Relaxed point defects in Ga2GeI8 (C2/m)

Each is one defect in a periodic cell, named by the atoms that it adds and removes. Nearby atoms may have rearranged, and its site needn't be the most stable one. Unless it was free, the lattice is the bulk crystal's, which may come from another functional.

One interstitial O atom (Ga10Ge5I40O, charge -2), loosely relaxed in r2SCAN+rVV10:
56
Lattice="-7.6155 4.3276 6.8038 -7.3386 -12.9827 -0.063 6.7849 4.3276 13.7966" pbc="T T T"
I -4.782 -8.474 1.621
I -1.32 -1.988 1.726
Ga -2.686 0.06 2.568
Ga -4.941 -4.392 4.15
I -6.291 -6.49 4.905
I -2.549 -4.44 4.924
I -6.289 -10.874 5.053
I -9.982 -8.63 5.062
I -2.845 0.095 5.107
I -6.199 -2.361 5.18
Ge -7.324 -4.521 6.925
Ge -0.43 0.315 7.037
I -4.943 -4.978 8.252
I -5.088 0.632 8.259
I -12.498 -8.375 8.443
I -8.912 -6.511 8.529
I -1.7 -2.009 8.513
I -1.393 2.308 8.472
I 2.161 -0.133 8.59
I -5.268 -8.977 8.653
I -1.609 -6.763 8.71
I -8.481 -2.451 8.717
Ga -10.084 -4.372 9.413
Ga -2.916 -8.856 9.511
Ga -3.823 -1.029 9.655
O -5.102 -2.244 9.941
Ga -5.052 -3.818 10.844
Ga 2.056 -0.038 11.146
Ga -5.281 4.337 11.085
I -6.428 -5.965 11.731
I -2.789 -4.241 11.943
I -3.121 0.155 11.923
I -6.572 2.29 11.877
I -2.897 4.378 11.933
I -10.377 -4.392 11.972
I 0.649 -2.066 11.994
I 0.726 2.023 12.002
I -3.096 -8.673 12.089
I -6.764 -2.118 12.485
Ge -0.725 -0.031 13.617
Ge -7.866 -4.293 13.668
Ge -0.581 -8.586 13.753
I -1.915 -6.525 15.42
I -5.375 -4.361 15.41
I -1.966 -2.05 15.401
I 1.874 0.076 15.385
I -1.939 2.05 15.419
I 1.737 4.359 15.472
I -5.639 0.018 15.555
I -1.882 6.396 15.576
Ga -3.259 0.009 16.364
Ga -5.535 -4.282 17.957
I -6.865 -2.221 18.833
I -3.267 0.003 18.901
I -3.227 4.24 18.912
I 0.404 6.681 18.871

One interstitial O atom (Ga10Ge5I40O), loosely relaxed in r2SCAN+rVV10:
56
Lattice="-7.6155 4.3276 6.8038 -7.3386 -12.9827 -0.063 6.7849 4.3276 13.7966" pbc="T T T"
I -8.789 -10.889 1.74
I -4.928 -8.936 1.675
I -4.791 -4.408 1.65
I -1.411 -2.016 1.777
Ga -2.766 0.021 2.672
Ga -4.91 -4.308 4.22
I -10.086 -8.623 5.023
I -6.411 -10.945 5.127
I -6.233 -6.359 5.113
I -2.553 -4.308 5.094
I -6.226 -2.236 5.068
I -2.845 0.042 5.243
Ge -7.523 -4.266 6.801
Ge -0.266 -0.072 6.912
I -11.615 -8.651 7.538
Ge -7.21 4.355 7.54
I -5.325 -8.679 8.513
I -1.668 -6.613 8.511
I -5.069 -4.212 8.531
I -8.959 -2.286 8.501
I 2.268 -0.068 8.547
I -8.63 -6.317 8.554
I -5.206 0.255 8.593
I -1.625 -2.053 8.651
I -1.329 1.985 8.679
O -5.942 4.314 9.051
Ga -10.195 -4.403 9.371
Ga -2.991 -8.661 9.481
Ga -2.869 0.058 9.517
Ga -5.588 4.288 10.907
Ga -5.23 -4.28 11.107
Ga 2.152 -0.041 11.128
I -3.132 4.336 11.425
I -10.41 -4.368 11.927
I -6.593 -2.236 11.942
I -3.027 -8.646 11.991
I -6.519 -6.36 11.978
I -2.871 -4.263 11.982
I 0.816 -2.087 12.019
I -6.665 2.187 11.96
I -3.033 0.054 12.075
I 0.857 2.011 12.078
Ge -7.944 -4.32 13.655
Ge -0.496 -0.025 13.741
I -5.415 -4.316 15.379
I -5.503 -0.007 15.426
I -1.924 6.607 15.364
I -1.82 -2.096 15.487
I -1.798 2.021 15.455
I 1.691 4.32 15.541
Ga -3.157 -0.027 16.329
Ga -5.837 -4.29 17.898
I -6.977 -2.181 18.73
I -3.094 4.293 18.775
I 0.346 6.602 18.845
I -3.279 -0.023 18.896

One interstitial O atom (Ga10Ge5I40O, charge -1, atomic moments summing to 0.7 μB), loosely relaxed in r2SCAN+rVV10:
56
Lattice="-7.6155 4.3276 6.8038 -7.3386 -12.9827 -0.063 6.7849 4.3276 13.7966" pbc="T T T"
I -4.987 -8.89 1.615
I -4.828 -4.381 1.666
I -1.395 -2.105 1.754
Ga -2.635 -0.005 2.571
Ga -4.954 -4.281 4.235
I -9.961 -8.631 4.543
I -6.312 -6.318 5.113
I -2.605 -4.305 5.122
I -6.237 -2.186 5.078
I -2.776 0.061 5.177
I -6.426 -10.911 5.296
Ge -7.575 -4.216 6.82
Ge -0.339 -0.07 6.935
I -11.316 -8.652 7.418
Ge -6.822 4.289 7.715
I -5.368 -8.617 8.536
I -1.686 -6.609 8.49
I -5.104 -4.226 8.514
I -9.008 -2.214 8.484
I -8.664 -6.223 8.616
I 2.251 -0.071 8.593
I -5.247 0.246 8.616
I -1.68 -2.098 8.664
I -1.342 1.923 8.824
Ga -10.278 -4.323 9.354
O -6.156 4.319 9.386
Ga -3.019 -8.653 9.471
Ga -2.92 0.009 9.547
Ga -5.262 -4.312 11.094
Ga -5.587 4.293 11.105
Ga 2.163 -0.016 11.156
I -3.119 4.338 11.61
I -10.504 -4.302 11.895
I -2.895 -4.326 11.946
I -6.622 -2.253 11.898
I -2.96 -8.674 11.965
I -6.547 -6.388 11.971
I 0.798 -2.059 12.033
I -3.081 -0.002 12.11
I 0.906 2.056 12.105
I -6.684 2.158 12.127
Ge -7.968 -4.323 13.651
Ge -0.516 0.004 13.727
I -5.508 -4.321 15.235
I -1.977 6.612 15.322
I -1.947 -6.601 15.385
I -1.803 -2.068 15.416
I -5.497 -0.017 15.432
I -1.808 2.037 15.47
I 1.774 4.29 15.511
Ga -3.151 -0.028 16.327
Ga -5.748 -4.327 17.835
I -6.908 -2.229 18.658
I 0.454 6.546 18.722
I -3.077 4.296 18.784
I -3.308 -0.044 18.89
